Relaxed structures: Cu2ZnGeS4

In Cu2ZnGeS4, one Zn atom in 5 was replaced by Si, P or Mn. All runs used one cell of 40 atoms, in which the atoms and the lattice relaxed.

Si substituting for Zn in Cu2ZnGeS4 (I-4), 1 in 5, relaxed in r2SCAN:
{"group": "I-4", "cell": {"a": 11.898, "c": 10.624}, "sites": [["Cu", "2a", 0, 0, 0], ["Cu", "2d", 0, 0.5, 0.75], ["Cu", "8g", 0.094, 0.8, 0.2534], ["Cu", "8g", 0.1048, 0.295, 0.4914], ["Ge", "2c", 0, 0.5, 0.25], ["Ge", "8g", 0.1045, 0.7971, 0.7537], ["S", "8g", 0.0463, 0.6475, 0.3735], ["S", "8g", 0.0494, 0.1489, 0.1246], ["S", "8g", 0.0545, 0.1409, 0.6126], ["S", "8g", 0.0587, 0.6441, 0.8765], ["S", "8g", 0.2438, 0.2463, 0.8689], ["Si", "2b", 0, 0, 0.5], ["Zn", "8g", 0.0945, 0.3024, 0.9981]]}

Si substituting for Zn in Cu2ZnGeS4 (I-4), 1 in 5, relaxed in PBEsol:
{"group": "I-4", "cell": {"a": 11.814, "c": 10.564}, "sites": [["Cu", "2a", 0, 0, 0], ["Cu", "2d", 0, 0.5, 0.75], ["Cu", "8g", 0.0947, 0.8002, 0.2539], ["Cu", "8g", 0.1045, 0.295, 0.4919], ["Ge", "2c", 0, 0.5, 0.25], ["Ge", "8g", 0.1046, 0.7976, 0.7537], ["S", "8g", 0.0464, 0.6497, 0.3745], ["S", "8g", 0.047, 0.1488, 0.1238], ["S", "8g", 0.0553, 0.1426, 0.6134], ["S", "8g", 0.0585, 0.6424, 0.8768], ["S", "8g", 0.244, 0.2445, 0.8702], ["Si", "2b", 0, 0, 0.5], ["Zn", "8g", 0.0945, 0.3024, 0.9983]]}

Si substituting for Zn in Cu2ZnGeS4 (I-4), 1 in 5, relaxed in HSE06:
{"group": "I-4", "cell": {"a": 11.998, "c": 10.643}, "sites": [["Cu", "2a", 0, 0, 0], ["Cu", "2d", 0, 0.5, 0.75], ["Cu", "8g", 0.0948, 0.7993, 0.254], ["Cu", "8g", 0.105, 0.2962, 0.4928], ["Ge", "2c", 0, 0.5, 0.25], ["Ge", "8g", 0.1054, 0.7984, 0.7532], ["S", "8g", 0.0462, 0.6449, 0.3731], ["S", "8g", 0.0494, 0.1404, 0.6139], ["S", "8g", 0.0512, 0.1491, 0.126], ["S", "8g", 0.0576, 0.6479, 0.8738], ["S", "8g", 0.2447, 0.2489, 0.8689], ["Si", "2b", 0, 0, 0.5], ["Zn", "8g", 0.0946, 0.3022, 0.9984]]}

P substituting for Zn in Cu2ZnGeS4 (I-4), 1 in 5, spin-polarized, relaxed in r2SCAN:
40
Lattice="-2.7033 -7.9251 -5.3717 2.7076 7.9302 -5.3817 7.9338 -2.5784 -5.3785" pbc="T T T"
Cu 7.933 -2.569 -16.119
Cu 5.197 -2.645 -13.549
Ge 8.003 0.145 -13.535
S 6.637 -1.291 -12.339
S 6.611 -6.443 -12.062
S 3.954 -3.963 -12.138
S 9.255 1.297 -12.055
P 7.899 -2.594 -11.142
Zn 7.88 2.689 -10.773
Cu 5.263 -5.158 -10.713
Zn 2.667 -2.611 -10.721
Cu 5.447 -0.093 -10.747
S 1.317 1.369 -9.452
S 9.321 3.996 -9.457
S 3.933 -6.516 -9.405
S 1.293 -3.976 -9.404
S 4.074 -1.325 -9.381
S 6.619 1.335 -9.349
S 6.45 -4.036 -9.139
Ge -0.067 -2.702 -8.154
Cu 2.736 0.084 -8.17
Ge 5.318 2.681 -8.072
Cu 2.612 -5.248 -8.004
Ge 5.253 -2.653 -7.965
Cu 7.939 0.081 -7.942
S 1.293 -1.26 -6.954
S 3.981 1.401 -6.763
S 1.398 -6.671 -6.652
S 6.576 -1.31 -6.694
S 4.061 6.672 -6.695
S 3.817 -3.821 -6.647
Zn 0.046 -5.254 -5.39
Cu 2.473 -2.472 -5.365
Zn 5.264 0.043 -5.346
Cu 2.669 2.586 -5.332
S 1.307 -3.902 -3.964
S 3.854 -1.244 -4.007
S 1.46 1.441 -3.795
Ge 2.669 0.081 -2.596
Cu -0.005 -2.659 -2.543

P substituting for Zn in Cu2ZnGeS4 (I-4), 1 in 5, spin-polarized, relaxed in PBEsol:
40
Lattice="-2.6799 -7.8604 -5.3377 2.6774 7.8752 -5.3586 7.866 -2.559 -5.3425" pbc="T T T"
Cu 7.86 -2.537 -16.026
Cu 5.157 -2.613 -13.468
Ge 7.922 0.163 -13.456
S 6.546 -1.269 -12.255
S 3.941 -3.912 -12.063
S 6.525 -6.419 -11.986
P 7.79 -2.555 -11.016
Cu 5.226 -5.116 -10.664
Zn 2.636 -2.591 -10.659
Cu 5.388 -0.082 -10.684
Zn 7.813 2.685 -10.711
S 3.892 -6.426 -9.366
S 1.288 -3.969 -9.359
S 1.307 1.342 -9.401
S 9.233 3.995 -9.406
S 4.02 -1.288 -9.331
S 6.573 1.307 -9.312
S 6.419 -4.014 -9.109
Ge -0.063 -2.674 -8.097
Cu 2.689 0.083 -8.106
Cu 2.59 -5.203 -7.959
Ge 5.27 2.664 -8.032
Ge 5.208 -2.625 -7.918
Cu 7.878 0.075 -7.917
S 1.283 -1.224 -6.867
S 6.549 -1.285 -6.653
S 3.923 1.383 -6.718
S 3.998 6.612 -6.657
S 1.407 -6.603 -6.606
S 3.765 -3.797 -6.603
S 1.334 3.874 -6.633
Zn 0.037 -5.217 -5.353
Cu 2.447 -2.447 -5.332
Zn 5.224 0.051 -5.318
Cu 2.637 2.574 -5.307
S 1.289 -3.853 -3.952
S 3.838 -1.256 -3.995
S 1.422 1.412 -3.82
Ge 2.651 0.073 -2.581
Cu -0.002 -2.644 -2.532

P substituting for Zn in Cu2ZnGeS4 (I-4), 1 in 5, spin-polarized, relaxed in HSE06:
40
Lattice="-2.7392 -7.9874 -5.3877 2.7433 7.9933 -5.3987 8.018 -2.5914 -5.3946" pbc="T T T"
Cu 5.237 -2.68 -13.597
Ge 8.1 0.145 -13.581
S 6.75 -1.294 -12.397
S 3.962 -4.008 -12.178
S 9.321 1.3 -12.11
P 7.986 -2.601 -11.192
Cu 5.273 -10.575 -10.778
Zn 2.691 -2.624 -10.751
Cu 5.49 -0.085 -10.762
Zn 7.958 2.712 -10.808
Cu 5.318 -5.194 -10.74
S 1.326 1.41 -9.48
S 9.432 4.006 -9.485
S 3.988 -6.596 -9.415
S 1.286 -3.97 -9.415
S 4.12 -1.36 -9.392
S 6.675 1.379 -9.363
S 6.51 -4.032 -9.167
Ge -0.08 -2.715 -8.181
Cu 2.781 0.107 -8.203
Ge 5.378 2.706 -8.09
Cu 2.636 -5.285 -8.022
Ge 5.303 -2.676 -7.988
Cu 8.022 0.071 -7.972
S 1.262 -1.266 -6.992
S 4.057 1.434 -6.787
S 1.383 -6.734 -6.676
S -1.307 -3.88 -6.721
S 3.879 -3.832 -6.672
S 6.61 -1.334 -6.724
S 4.146 6.746 -6.725
Zn 0.05 -5.288 -5.408
Cu 2.512 -2.491 -5.363
Zn 5.324 0.044 -5.36
Cu 2.697 2.611 -5.343
S 1.335 -3.959 -3.961
S 3.894 -1.223 -4.001
S 1.487 1.424 -3.806
Cu -0.005 -2.663 -2.557
Ge 2.704 0.089 -2.603

Mn substituting for Zn in Cu2ZnGeS4 (I-4), 1 in 5, spin-polarized, relaxed in r2SCAN:
{"group": "I-4", "cell": {"a": 11.873, "c": 10.569}, "sites": [["Cu", "2a", 0, 0, 0], ["Cu", "2d", 0, 0.5, 0.75], ["Cu", "8g", 0.0992, 0.2992, 0.499], ["Cu", "8g", 0.0999, 0.7997, 0.2479], ["Ge", "2c", 0, 0.5, 0.25], ["Ge", "8g", 0.1, 0.7984, 0.752], ["Mn", "2b", 0, 0, 0.5], ["S", "8g", 0.0473, 0.6488, 0.3719], ["S", "8g", 0.0489, 0.1558, 0.6312], ["S", "8g", 0.0523, 0.147, 0.1264], ["S", "8g", 0.0533, 0.6502, 0.8746], ["S", "8g", 0.2466, 0.2475, 0.3732], ["Zn", "8g", 0.1003, 0.3004, 0]]}

Mn substituting for Zn in Cu2ZnGeS4 (I-4), 1 in 5, spin-polarized, relaxed in PBEsol:
{"group": "I-4", "cell": {"a": 11.773, "c": 10.512}, "sites": [["Cu", "2a", 0, 0, 0], ["Cu", "2d", 0, 0.5, 0.75], ["Cu", "8g", 0.0995, 0.2986, 0.4994], ["Cu", "8g", 0.0999, 0.8003, 0.2489], ["Ge", "2c", 0, 0.5, 0.25], ["Ge", "8g", 0.0999, 0.7988, 0.7513], ["Mn", "2b", 0, 0, 0.5], ["S", "8g", 0.0471, 0.6508, 0.373], ["S", "8g", 0.05, 0.1469, 0.1259], ["S", "8g", 0.0502, 0.1539, 0.6285], ["S", "8g", 0.0537, 0.6483, 0.875], ["S", "8g", 0.2471, 0.25, 0.3737], ["Zn", "8g", 0.0999, 0.3004, 0]]}

Mn substituting for Zn in Cu2ZnGeS4 (I-4), 1 in 5, spin-polarized, relaxed in HSE06:
{"group": "I-4", "cell": {"a": 11.987, "c": 10.605}, "sites": [["Cu", "2a", 0, 0, 0], ["Cu", "2d", 0, 0.5, 0.75], ["Cu", "8g", 0.0991, 0.2994, 0.4986], ["Cu", "8g", 0.0996, 0.7995, 0.2476], ["Ge", "2c", 0, 0.5, 0.25], ["Ge", "8g", 0.1, 0.7982, 0.7523], ["Mn", "2b", 0, 0, 0.5], ["S", "8g", 0.0466, 0.1565, 0.6328], ["S", "8g", 0.0473, 0.6461, 0.3709], ["S", "8g", 0.0534, 0.6527, 0.8739], ["S", "8g", 0.0552, 0.147, 0.1271], ["S", "8g", 0.2447, 0.7534, 0.6278], ["Zn", "8g", 0.1003, 0.3005, 0.9999]]}
